Relaxed crystal structures

VOBr (P4/mmm), relaxed in r2SCAN+rVV10:
{"group": "P4/mmm", "cell": {"a": 3.807, "c": 3.606}, "sites": [["V", "1a", 0, 0, 0], ["O", "1b", 0, 0, 0.5], ["Br", "1c", 0.5, 0.5, 0]]}

V2OBr4 (C2/m), relaxed in r2SCAN+rVV10:
{"group": "C2/m", "cell": {"a": 12.539, "b": 3.625, "c": 8.689, "beta": 129.8}, "sites": [["V", "2a", 0, 0, 0], ["V", "2d", 0, 0.5, 0.5], ["O", "2b", 0, 0.5, 0], ["Br", "4i", 0.0705, 0, 0.3632], ["Br", "4i", 0.2572, 0, 0.1742]]}

V2OBr4 (C2/m), relaxed in r2SCAN+rVV10:
{"group": "C2/m", "cell": {"a": 13.377, "b": 3.647, "c": 9.422, "beta": 134.94}, "sites": [["V", "4i", 0.1648, 0, 0.0829], ["O", "2a", 0, 0, 0], ["Br", "4i", 0.0894, 0.5, 0.824], ["Br", "4i", 0.2751, 0.5, 0.3451]]}

V3OBr6 (C2/m), relaxed in r2SCAN+rVV10:
{"group": "C2/m", "cell": {"a": 13.371, "b": 3.676, "c": 9.8, "beta": 96.63}, "sites": [["V", "4i", 0.0555, 0, 0.1701], ["V", "2d", 0, 0.5, 0.5], ["O", "2a", 0, 0, 0], ["Br", "4i", 0.4302, 0, 0.2392], ["Br", "4i", 0.6829, 0, 0.1401], ["Br", "4i", 0.1275, 0, 0.4427]]}

V2OBr4 (C2/m), relaxed in r2SCAN+U+rVV10:
{"group": "C2/m", "cell": {"a": 13.393, "b": 3.713, "c": 9.365, "beta": 135.04}, "sites": [["V", "4i", 0.1655, 0, 0.084], ["O", "2a", 0, 0, 0], ["Br", "4i", 0.0898, 0.5, 0.8243], ["Br", "4i", 0.2751, 0.5, 0.3454]]}
